Relaxed structures: P63/mmc MoSe2(0001) on P-3m1 MgAl2C2(0001)

1 cell of MoSe2(0001) on 1 of MgAl2C2(0001), with [1-210] along [11-20]; the film is strained by +1.7% and +1.7% in the plane and −0.6% along its normal. The learned potential PET-MAD placed the film on the substrate, for up to three pairs of terminations. DFT then relaxed up to 6 Å on each side of the interface, with the rest of the substrate held and the rest of the film rigid, and the same atoms of each slab alone.

The slab of P-3m1 MgAl2C2(0001) alone (8 Al, 8 C and 4 Mg atoms), relaxed in r2SCAN+rVV10:
20
Lattice="3.3662 0 0 -1.6831 2.9152 0 0 0 34.56" pbc="T T F"
Al 1.682 0.975 6.617
C 0 1.946 7.049
Mg 0.001 0.004 8.634
C 1.684 0.973 10.19
Al -0.001 1.944 10.652
Al 1.683 0.972 12.383
C 0 1.944 12.848
Mg 0 0 14.401
C 1.683 0.972 15.955
Al 0 1.944 16.419
Al 1.683 0.972 18.143
C 0 1.944 18.608
Mg 0 0 20.161
C 1.683 0.972 21.715
Al 0 1.944 22.179
Al 1.684 0.971 23.912
C 0 1.943 24.374
Mg -1.682 2.914 25.938
C 1.685 0.97 27.516
Al 0.002 1.942 27.94

The strained slab of P63/mmc MoSe2(0001) alone (4 Mo and 8 Se atoms), relaxed in r2SCAN+rVV10:
12
Lattice="3.3662 0 0 -1.6831 2.9152 0 0 0 36" pbc="T T F"
Se 0.004 1.956 6.585
Mo 0.004 0.013 8.222
Se 0.004 1.956 9.861
Se 0.001 0.012 13.096
Mo 0.001 1.956 14.738
Se 0.001 0.012 16.38
Se 0.002 1.956 19.618
Mo 0.003 0.012 21.26
Se 0.003 1.956 22.902
Se 0.005 0.013 26.154
Mo 0.004 1.958 27.785
Se 0.004 0.016 29.422
